Relaxed point defects in SiC (P63mc)

Each is one defect in a periodic cell, named by the atoms that it adds and removes. Nearby atoms may have rearranged, and its site needn't be the most stable one. Unless it was free, the lattice is the bulk crystal's, which may come from another functional.

One interstitial Al atom (AlC32Si32, charge +3), loosely relaxed in r2SCAN:
65
Lattice="7.6885 2.6634 -5.0481 -1.5377 7.9901 -5.0481 7.6885 2.6634 5.0481" pbc="T T T"
C 4.627 9.778 -8.211
C 7.668 9.776 -8.21
Si 6.145 8.772 -7.482
C 4.639 6.204 -5.662
C 7.688 6.3 -5.711
C 3.079 8.873 -5.673
C 9.218 8.88 -5.682
C 10.687 11.494 -5.707
C 6.145 8.882 -5.639
Si 7.689 4.601 -5.186
Si 12.157 12.341 -5.176
Si 4.604 4.439 -5.02
Si 3.115 7.095 -5.047
Si 6.138 7.116 -5.019
Si 9.241 7.12 -5.045
Si 10.755 9.739 -5.044
Si 4.602 9.767 -5.027
Si 7.694 9.761 -5.028
Al 7.688 2.666 -4.031
C 1.531 4.445 -3.159
C 7.685 4.418 -3.163
C 3.068 7.102 -3.16
C 9.229 7.087 -3.157
C 10.779 9.767 -3.156
C 4.583 4.453 -3.132
C 10.778 4.453 -3.148
C 6.148 7.099 -3.129
C 12.305 7.096 -3.125
C 13.834 9.742 -3.146
C 4.61 9.759 -3.131
C 7.7 9.757 -3.134
Si 3.065 8.865 -2.552
Si 9.254 8.86 -2.557
Si 3.056 3.554 -2.505
Si 1.555 6.205 -2.523
Si 4.6 6.225 -2.504
Si 7.691 6.231 -2.517
Si 10.774 6.221 -2.508
Si 6.156 8.882 -2.533
Si 12.302 8.86 -2.508
Si 10.748 11.526 -2.513
Si 6.054 3.608 -2.427
Si 9.313 3.606 -2.432
C 9.312 8.826 -0.666
C 1.522 0.87 -0.597
C 3.069 3.55 -0.616
C 6.137 3.555 -0.585
C 9.217 3.552 -0.59
C 4.611 6.217 -0.615
C 7.692 6.211 -0.629
C 10.779 6.193 -0.614
C 13.862 6.197 -0.59
C 6.154 8.898 -0.597
Si 7.84 9.674 -0.129
Si 3.085 1.784 0.014
Si 4.598 4.445 0.031
Si 7.678 4.445 0.017
Si 10.744 4.439 0.03
Si 6.149 7.086 0.015
Si 9.247 7.068 0.002
C 7.69 4.434 1.914
C 10.766 4.439 1.919
Si 6.155 3.545 2.519
Si 9.225 3.541 2.516
Si 7.694 6.22 2.49

One interstitial Al atom (AlC32Si32, charge +1), loosely relaxed in r2SCAN:
65
Lattice="7.6885 2.6634 -5.0481 -1.5377 7.9901 -5.0481 7.6885 2.6634 5.0481" pbc="T T T"
Al 6.155 10.652 -8.741
C 4.595 9.756 -8.148
C 7.71 9.754 -8.145
Si 3.051 8.864 -7.534
Si 6.153 8.719 -7.433
C 4.604 6.223 -5.66
C 7.692 6.227 -5.675
C 3.08 8.879 -5.65
C 10.756 11.532 -5.675
C 6.158 8.86 -5.609
C 9.237 8.872 -5.65
Si 7.688 4.427 -5.147
Si 12.311 12.436 -5.146
Si 3.071 7.106 -5.032
Si 6.148 7.066 -5.019
Si 9.227 7.097 -5.031
Si 4.607 9.755 -5.016
Si 7.711 9.753 -5.015
Si 10.769 9.768 -5.031
C 12.286 7.112 -3.153
C 1.522 4.444 -3.139
C 4.567 4.467 -3.143
C 7.689 4.46 -3.099
C 10.801 4.467 -3.144
C 3.063 7.115 -3.139
C 6.148 7.078 -3.149
C 9.224 7.097 -3.138
C 13.834 9.72 -3.144
C 4.621 9.765 -3.14
C 7.699 9.76 -3.137
C 10.768 9.771 -3.137
Si 0.006 3.537 -2.513
Si 3.05 3.556 -2.505
Si 1.564 6.2 -2.485
Si 4.596 6.235 -2.505
Si 7.688 6.244 -2.486
Si 10.771 6.236 -2.504
Si 3.091 8.881 -2.513
Si 6.158 8.855 -2.539
Si 9.238 8.871 -2.515
Si 12.287 8.862 -2.504
Si 6.01 3.633 -2.387
Si 9.365 3.63 -2.384
C 1.602 0.922 -0.678
C 13.773 6.253 -0.679
C 6.154 8.806 -0.678
C 3.074 3.559 -0.615
C 6.135 3.561 -0.562
C 9.246 3.554 -0.561
C 4.605 6.213 -0.615
C 7.69 6.21 -0.604
C 10.752 6.219 -0.612
C 9.245 8.867 -0.627
Si 7.688 9.766 -0.1
Si 3.084 1.787 -0.003
Si 4.579 4.459 0.029
Si 7.695 4.45 0.032
Si 10.795 4.461 0.029
Si 6.145 7.089 -0.003
Si 9.221 7.104 0.015
Si 12.283 7.113 -0.007
C 7.694 4.433 1.908
C 10.784 4.455 1.899
Si 6.132 3.563 2.509
Si 9.251 3.557 2.509

One interstitial Al atom (AlC32Si32, charge +2, atomic moments summing to 0.4 μB), loosely relaxed in r2SCAN:
65
Lattice="7.6885 2.6634 -5.0481 -1.5377 7.9901 -5.0481 7.6885 2.6634 5.0481" pbc="T T T"
Al 6.151 10.65 -8.917
C 4.612 9.763 -8.189
C 7.688 9.763 -8.186
Si 6.15 8.744 -7.464
C 4.624 6.214 -5.671
C 7.69 6.268 -5.702
C 3.081 8.873 -5.67
C 9.227 8.875 -5.672
C 10.716 11.509 -5.702
C 6.149 8.87 -5.629
Si 7.689 4.533 -5.174
Si 12.217 12.378 -5.174
Si 3.096 7.098 -5.048
Si 6.143 7.092 -5.027
Si 9.234 7.109 -5.048
Si 4.605 9.762 -5.027
Si 7.701 9.756 -5.029
Si 10.76 9.752 -5.047
C 1.527 4.443 -3.16
C 10.79 4.458 -3.156
C 3.064 7.106 -3.16
C 9.227 7.091 -3.158
C 13.834 9.729 -3.155
C 10.772 9.767 -3.157
C 7.688 4.437 -3.142
C 4.576 4.458 -3.149
C 6.148 7.086 -3.146
C 12.294 7.103 -3.146
C 4.618 9.761 -3.138
C 7.698 9.758 -3.139
Si 3.054 3.555 -2.515
Si 1.559 6.2 -2.51
Si 4.597 6.227 -2.514
Si 7.691 6.236 -2.508
Si 10.772 6.226 -2.515
Si 3.076 8.869 -2.544
Si 6.157 8.863 -2.536
Si 9.248 8.863 -2.546
Si 12.294 8.86 -2.515
Si 10.744 11.524 -2.508
Si 6.033 3.617 -2.418
Si 9.339 3.615 -2.416
C 9.283 8.842 -0.657
C 1.56 0.895 -0.635
C 3.071 3.555 -0.625
C 6.136 3.557 -0.583
C 9.229 3.552 -0.581
C 4.605 6.212 -0.625
C 7.693 6.208 -0.623
C 10.767 6.201 -0.623
C 13.82 6.223 -0.634
C 6.154 8.851 -0.634
Si 7.78 9.711 -0.123
Si 3.087 1.786 -0.004
Si 7.685 4.444 0.02
Si 10.767 4.448 0.021
Si 4.589 4.45 0.021
Si 6.145 7.083 -0.003
Si 9.238 7.082 -0.001
Si 12.288 7.107 0
C 7.693 4.433 1.909
C 10.775 4.446 1.902
Si 9.24 3.549 2.511
Si 6.141 3.554 2.511
Si 7.694 6.213 2.504

One interstitial Fe atom (C32FeSi32, charge +2), loosely relaxed in r2SCAN:
65
Lattice="7.6885 2.6634 -5.0481 -1.5377 7.9901 -5.0481 7.6885 2.6634 5.0481" pbc="T T T"
Fe 6.156 10.651 -9.381
C 4.621 9.778 -8.182
C 7.676 9.773 -8.182
Si 6.148 8.835 -7.51
Si 3.064 8.871 -7.544
C 7.689 6.303 -5.684
C 3.08 8.876 -5.652
C 9.217 8.884 -5.659
C 10.688 11.497 -5.684
C 4.636 6.21 -5.647
C 6.143 8.892 -5.638
Si 7.685 4.623 -5.085
Si 12.141 12.341 -5.085
Si 4.606 4.444 -4.996
Si 3.116 7.099 -5.026
Si 6.137 7.133 -5.012
Si 9.243 7.124 -5.026
Si 10.754 9.741 -5.026
Si 4.608 9.774 -5.014
Si 7.685 9.769 -5.018
C 1.537 4.445 -3.137
C 4.6 4.447 -3.115
C 7.683 4.427 -3.133
C 10.767 4.445 -3.126
C 3.07 7.101 -3.136
C 6.149 7.106 -3.112
C 9.23 7.093 -3.135
C 12.308 7.1 -3.107
C 4.608 9.764 -3.115
C 7.694 9.762 -3.119
C 10.774 9.768 -3.135
C 13.835 9.761 -3.126
Si 0.002 3.568 -2.526
Si 3.069 3.555 -2.49
Si 6.105 3.578 -2.455
Si 9.262 3.576 -2.462
Si 1.547 6.209 -2.506
Si 4.607 6.22 -2.49
Si 7.69 6.229 -2.497
Si 10.774 6.215 -2.493
Si 3.063 8.869 -2.526
Si 6.153 8.89 -2.505
Si 9.245 8.867 -2.53
Si 12.307 8.87 -2.493
C 1.525 0.878 -0.577
C 3.072 3.552 -0.599
C 6.143 3.556 -0.583
C 9.21 3.553 -0.59
C 4.61 6.218 -0.599
C 7.693 6.212 -0.604
C 10.78 6.196 -0.599
C 13.856 6.204 -0.57
C 9.311 8.829 -0.641
C 6.154 8.894 -0.577
Si 3.085 1.785 0.042
Si 4.61 4.441 0.038
Si 7.679 4.439 0.034
Si 10.731 4.435 0.037
Si 6.148 7.09 0.042
Si 9.251 7.068 0.022
Si 7.853 9.671 -0.04
C 7.688 4.444 1.933
C 10.76 4.439 1.937
Si 6.16 3.546 2.547
Si 9.217 3.543 2.543

One interstitial Fe atom (C32FeSi32, charge +4, atomic moments summing to 3.5 μB), loosely relaxed in r2SCAN:
65
Lattice="7.6885 2.6634 -5.0481 -1.5377 7.9901 -5.0481 7.6885 2.6634 5.0481" pbc="T T T"
C 4.598 9.758 -8.184
C 7.709 9.754 -8.18
Si 6.136 8.754 -7.456
C 4.63 6.211 -5.654
C 7.691 6.284 -5.686
C 3.077 8.875 -5.659
C 9.226 8.879 -5.662
C 10.708 11.508 -5.685
C 6.147 8.88 -5.625
Si 7.689 4.56 -5.171
Si 12.202 12.372 -5.173
Si 4.605 4.446 -5.018
Si 3.11 7.099 -5.029
Si 6.144 7.106 -5.01
Si 9.243 7.118 -5.029
Si 4.607 9.769 -5.013
Si 7.701 9.765 -5.019
Si 10.764 9.752 -5.031
Fe 7.694 2.665 -3.859
C 1.534 4.439 -3.144
C 4.585 4.456 -3.132
C 7.688 4.467 -3.133
C 10.786 4.457 -3.143
C 3.072 7.105 -3.144
C 6.144 7.103 -3.124
C 9.234 7.094 -3.143
C 12.301 7.102 -3.12
C 13.834 9.743 -3.142
C 4.611 9.764 -3.128
C 7.697 9.761 -3.131
C 10.776 9.764 -3.144
Si 3.052 3.549 -2.49
Si 0.004 3.554 -2.527
Si 1.574 6.187 -2.492
Si 4.6 6.227 -2.49
Si 10.769 6.223 -2.491
Si 7.684 6.263 -2.483
Si 3.071 8.866 -2.527
Si 6.15 8.882 -2.53
Si 9.237 8.864 -2.53
Si 12.291 8.859 -2.491
Si 10.71 11.506 -2.483
Si 6.032 3.61 -2.404
Si 9.329 3.618 -2.409
C 1.538 0.885 -0.607
C 3.073 3.554 -0.607
C 6.14 3.559 -0.574
C 9.223 3.557 -0.576
C 4.611 6.217 -0.607
C 7.69 6.219 -0.607
C 10.775 6.205 -0.606
C 13.843 6.215 -0.604
C 9.296 8.841 -0.644
C 6.156 8.881 -0.61
Si 7.801 9.703 -0.128
Si 3.088 1.792 0.023
Si 4.597 4.454 0.041
Si 7.687 4.451 0.033
Si 10.761 4.45 0.036
Si 6.147 7.092 0.023
Si 9.249 7.082 0.019
C 7.688 4.442 1.919
C 10.764 4.444 1.924
Si 6.148 3.547 2.522
Si 9.215 3.541 2.518

One interstitial Fe atom (C32FeSi32, atomic moments summing to 1.9 μB), relaxed in r2SCAN:
65
Lattice="7.6885 2.6634 -5.0481 -1.5377 7.9901 -5.0481 7.6885 2.6634 5.0481" pbc="T T T"
Fe 6.156 10.65 -8.836
C 4.503 9.715 -8.176
C 7.801 9.703 -8.176
Si 6.152 8.839 -7.519
Si 3.046 8.859 -7.539
C 4.623 6.216 -5.659
C 7.692 6.261 -5.692
C 10.725 11.515 -5.692
C 3.067 8.868 -5.646
C 6.148 8.883 -5.648
C 9.238 8.871 -5.65
Si 7.684 4.531 -5.071
Si 12.219 12.387 -5.071
Si 4.609 4.442 -5.025
Si 3.091 7.096 -5.028
Si 6.151 7.111 -5.024
Si 9.236 7.107 -5.029
Si 4.605 9.767 -5.032
Si 7.694 9.763 -5.031
Si 10.765 9.755 -5.029
C 1.554 4.428 -3.137
C 4.601 4.446 -3.133
C 10.77 4.449 -3.137
C 7.678 4.56 -3.128
C 3.094 7.094 -3.138
C 6.153 7.118 -3.134
C 9.23 7.11 -3.138
C 12.292 7.108 -3.135
C 4.607 9.773 -3.133
C 7.688 9.767 -3.132
C 10.759 9.759 -3.138
C 13.835 9.757 -3.137
Si 3.079 3.539 -2.505
Si 0.005 3.564 -2.527
Si 6.111 3.574 -2.47
Si 9.262 3.57 -2.471
Si 1.575 6.193 -2.493
Si 4.626 6.219 -2.506
Si 7.69 6.25 -2.491
Si 10.762 6.218 -2.507
Si 3.067 8.867 -2.528
Si 6.146 8.887 -2.512
Si 9.236 8.873 -2.527
Si 12.298 8.879 -2.507
C 1.545 0.893 -0.608
C 3.078 3.548 -0.61
C 6.145 3.555 -0.598
C 9.22 3.552 -0.6
C 4.618 6.215 -0.61
C 7.693 6.227 -0.598
C 10.768 6.205 -0.611
C 13.826 6.223 -0.611
C 6.15 8.87 -0.608
C 9.271 8.852 -0.642
Si 3.075 1.777 0.022
Si 4.606 4.444 0.023
Si 7.684 4.446 0.017
Si 10.756 4.435 0.024
Si 6.15 7.102 0.022
Si 9.24 7.092 0.02
Si 7.773 9.718 -0.021
C 7.68 4.442 1.916
C 10.751 4.431 1.914
Si 6.14 3.558 2.535
Si 9.217 3.552 2.536

One interstitial Fe atom (C32FeSi32, charge -2), loosely relaxed in r2SCAN:
65
Lattice="7.6885 2.6634 -5.0481 -1.5377 7.9901 -5.0481 7.6885 2.6634 5.0481" pbc="T T T"
Fe 6.167 10.647 -8.453
C 4.486 9.713 -8.157
C 7.823 9.688 -8.155
Si 6.16 8.796 -7.486
Si 3.064 8.867 -7.531
C 7.694 6.208 -5.661
C 10.773 11.542 -5.661
C 4.613 6.219 -5.646
C 3.066 8.867 -5.634
C 6.156 8.856 -5.615
C 9.25 8.866 -5.636
Si 4.615 4.439 -5.024
Si 7.686 4.407 -5.009
Si -0.023 7.117 -5.005
Si 3.069 7.098 -5.01
Si 6.163 7.083 -5.003
Si 9.225 7.094 -5.014
Si 4.609 9.76 -5.025
Si 7.703 9.759 -5.026
Si 10.772 9.773 -5.014
Si 12.328 12.45 -5.008
C 1.559 4.421 -3.117
C 4.587 4.456 -3.131
C 10.794 4.462 -3.127
C 7.673 4.579 -3.108
C 3.103 7.096 -3.117
C 6.159 7.114 -3.126
C 9.226 7.121 -3.12
C 12.279 7.118 -3.126
C 13.836 9.73 -3.127
C 4.612 9.776 -3.132
C 7.69 9.767 -3.132
C 10.75 9.759 -3.12
Si 3.086 3.531 -2.498
Si 0.009 3.551 -2.499
Si 1.568 6.199 -2.483
Si 4.637 6.218 -2.498
Si 7.693 6.234 -2.484
Si 10.753 6.223 -2.496
Si 3.082 8.873 -2.499
Si 6.149 8.883 -2.516
Si 9.224 8.881 -2.496
Si 12.291 8.886 -2.495
Si 6.085 3.591 -2.442
Si 9.302 3.589 -2.438
C 1.561 0.902 -0.643
C 3.081 3.546 -0.598
C 6.135 3.562 -0.568
C 9.249 3.561 -0.567
C 4.622 6.215 -0.598
C 7.694 6.232 -0.586
C 10.762 6.215 -0.599
C 13.81 6.233 -0.647
C 6.151 8.854 -0.643
C 9.226 8.88 -0.607
Si 3.071 1.769 0.028
Si 4.602 4.447 0.045
Si 7.692 4.449 0.023
Si 10.788 4.442 0.046
Si 6.155 7.112 0.028
Si 9.228 7.112 0.038
C 7.681 4.437 1.916
C 10.76 4.429 1.922
Si 6.134 3.563 2.531
Si 9.223 3.553 2.532

One interstitial Fe atom (C32FeSi32, charge -1, atomic moments summing to 1 μB), loosely relaxed in r2SCAN:
65
Lattice="7.6885 2.6634 -5.0481 -1.5377 7.9901 -5.0481 7.6885 2.6634 5.0481" pbc="T T T"
Fe 6.227 10.612 -8.557
C 4.495 9.722 -8.188
C 7.84 9.679 -8.194
Si 6.14 8.798 -7.483
Si 3.056 8.865 -7.547
C 4.615 6.222 -5.664
C 7.69 6.222 -5.684
C 3.061 8.872 -5.653
C 9.247 8.866 -5.655
C 10.758 11.537 -5.684
C 6.152 8.863 -5.624
Si 7.653 4.443 -5.052
Si 12.282 12.458 -5.052
Si 4.603 4.445 -5.044
Si 3.078 7.1 -5.033
Si 6.157 7.089 -5.015
Si 9.226 7.095 -5.036
Si 4.602 9.765 -5.039
Si 7.702 9.759 -5.037
Si 10.77 9.77 -5.036
C 12.275 7.119 -3.154
C 1.556 4.417 -3.14
C 4.598 4.448 -3.146
C 10.783 4.461 -3.139
C 7.666 4.566 -3.141
C 3.104 7.097 -3.141
C 6.156 7.118 -3.134
C 9.224 7.114 -3.144
C 13.83 9.74 -3.139
C 4.606 9.78 -3.148
C 7.687 9.767 -3.142
C 10.754 9.762 -3.144
Si 3.08 3.532 -2.514
Si 0.005 3.553 -2.521
Si 6.105 3.578 -2.482
Si 1.583 6.189 -2.502
Si 4.632 6.221 -2.514
Si 7.69 6.239 -2.5
Si 10.755 6.224 -2.513
Si 3.077 8.873 -2.521
Si 6.142 8.891 -2.522
Si 9.23 8.876 -2.527
Si 12.289 8.881 -2.513
Si 9.292 3.602 -2.433
C 13.792 6.242 -0.672
C 1.541 0.894 -0.632
C 3.077 3.545 -0.618
C 6.138 3.559 -0.606
C 9.24 3.559 -0.575
C 4.619 6.216 -0.618
C 7.687 6.231 -0.604
C 10.759 6.21 -0.616
C 6.147 8.871 -0.634
C 9.251 8.864 -0.643
Si 3.064 1.773 0.017
Si 4.599 4.447 0.016
Si 7.685 4.45 0.009
Si 10.779 4.441 0.033
Si 6.147 7.113 0.016
Si 9.23 7.102 0.015
Si 7.723 9.745 -0.011
C 7.672 4.439 1.901
C 10.753 4.427 1.914
Si 6.122 3.568 2.508
Si 9.211 3.552 2.527

One interstitial Fe atom (C32FeSi32, charge +1, atomic moments summing to 2.8 μB), loosely relaxed in r2SCAN:
65
Lattice="7.6885 2.6634 -5.0481 -1.5377 7.9901 -5.0481 7.6885 2.6634 5.0481" pbc="T T T"
Fe 6.161 10.648 -9.11
C 4.57 9.749 -8.139
C 7.732 9.741 -8.137
Si 6.151 8.821 -7.5
Si 3.057 8.866 -7.536
C 4.625 6.217 -5.655
C 7.69 6.276 -5.683
C 10.711 11.51 -5.683
C 3.075 8.873 -5.646
C 6.147 8.882 -5.63
C 9.232 8.875 -5.647
Si 7.686 4.56 -5.106
Si 12.196 12.371 -5.106
Si 4.602 4.446 -5.022
Si 3.1 7.1 -5.025
Si 6.143 7.114 -5.015
Si 9.239 7.112 -5.026
Si 4.607 9.769 -5.02
Si 7.693 9.763 -5.022
Si 10.762 9.75 -5.026
C 1.543 4.438 -3.135
C 4.598 4.448 -3.13
C 10.769 4.448 -3.136
C 7.682 4.485 -3.092
C 3.079 7.098 -3.135
C 6.152 7.104 -3.126
C 9.227 7.1 -3.135
C 12.292 7.108 -3.127
C 4.607 9.769 -3.124
C 7.694 9.763 -3.126
C 10.767 9.767 -3.135
C 13.835 9.758 -3.136
Si 3.072 3.549 -2.5
Si 0.003 3.564 -2.527
Si 6.095 3.584 -2.451
Si 9.276 3.58 -2.452
Si 1.562 6.201 -2.49
Si 4.614 6.22 -2.5
Si 7.689 6.237 -2.488
Si 10.766 6.218 -2.501
Si 3.066 8.869 -2.527
Si 6.149 8.88 -2.519
Si 9.242 8.869 -2.529
Si 12.3 8.875 -2.502
C 1.553 0.896 -0.618
C 3.076 3.552 -0.607
C 6.141 3.557 -0.581
C 9.221 3.553 -0.582
C 4.613 6.215 -0.607
C 7.693 6.218 -0.597
C 10.768 6.204 -0.607
C 13.823 6.224 -0.614
C 9.288 8.843 -0.637
C 6.152 8.861 -0.618
Si 7.799 9.703 -0.067
Si 3.083 1.782 0.022
Si 4.603 4.445 0.031
Si 7.682 4.443 0.028
Si 10.75 4.44 0.034
Si 6.149 7.093 0.022
Si 9.24 7.082 0.023
C 7.683 4.444 1.924
C 10.763 4.438 1.922
Si 6.141 3.557 2.532
Si 9.224 3.552 2.529

One interstitial Fe atom (C32FeSi32, charge +3, atomic moments summing to 0.7 μB), loosely relaxed in r2SCAN:
65
Lattice="7.6885 2.6634 -5.0481 -1.5377 7.9901 -5.0481 7.6885 2.6634 5.0481" pbc="T T T"
Fe 6.168 10.641 -9.363
C 4.622 9.777 -8.185
C 7.672 9.772 -8.19
Si 6.137 8.836 -7.501
Si 3.058 8.871 -7.543
C 4.639 6.209 -5.651
C 7.69 6.306 -5.687
C 3.078 8.876 -5.654
C 9.217 8.883 -5.663
C 10.686 11.494 -5.686
C 6.141 8.893 -5.638
Si 7.692 4.626 -5.085
Si 12.141 12.332 -5.081
Si 4.613 4.44 -4.994
Si 3.121 7.095 -5.028
Si 6.141 7.128 -5.01
Si 9.247 7.122 -5.027
Si 10.756 9.738 -5.027
Si 4.609 9.773 -5.012
Si 7.69 9.764 -5.014
C 1.537 4.445 -3.142
C 4.602 4.446 -3.117
C 7.681 4.428 -3.14
C 10.767 4.444 -3.129
C 3.07 7.101 -3.141
C 6.147 7.109 -3.115
C 9.229 7.094 -3.139
C 12.308 7.099 -3.107
C 4.607 9.764 -3.116
C 7.693 9.763 -3.119
C 10.773 9.768 -3.138
C 13.836 9.76 -3.13
Si 0 3.573 -2.523
Si 3.067 3.559 -2.488
Si 6.102 3.583 -2.452
Si 9.256 3.588 -2.456
Si 1.546 6.212 -2.503
Si 4.604 6.221 -2.489
Si 7.686 6.237 -2.497
Si 10.768 6.22 -2.49
Si 3.059 8.87 -2.523
Si 6.149 8.893 -2.503
Si 9.243 8.869 -2.53
Si 12.3 8.874 -2.49
C 1.523 0.878 -0.573
C 3.072 3.552 -0.601
C 6.143 3.556 -0.584
C 9.207 3.551 -0.591
C 4.611 6.218 -0.601
C 7.693 6.213 -0.607
C 10.783 6.195 -0.602
C 13.865 6.2 -0.564
C 9.316 8.826 -0.645
C 6.153 8.898 -0.574
Si 3.088 1.785 0.042
Si 4.611 4.439 0.039
Si 7.679 4.437 0.037
Si 10.737 4.433 0.037
Si 6.148 7.085 0.041
Si 9.256 7.066 0.019
Si 7.86 9.667 -0.048
C 7.687 4.445 1.932
C 10.758 4.44 1.933
Si 9.214 3.547 2.546
Si 6.156 3.549 2.555
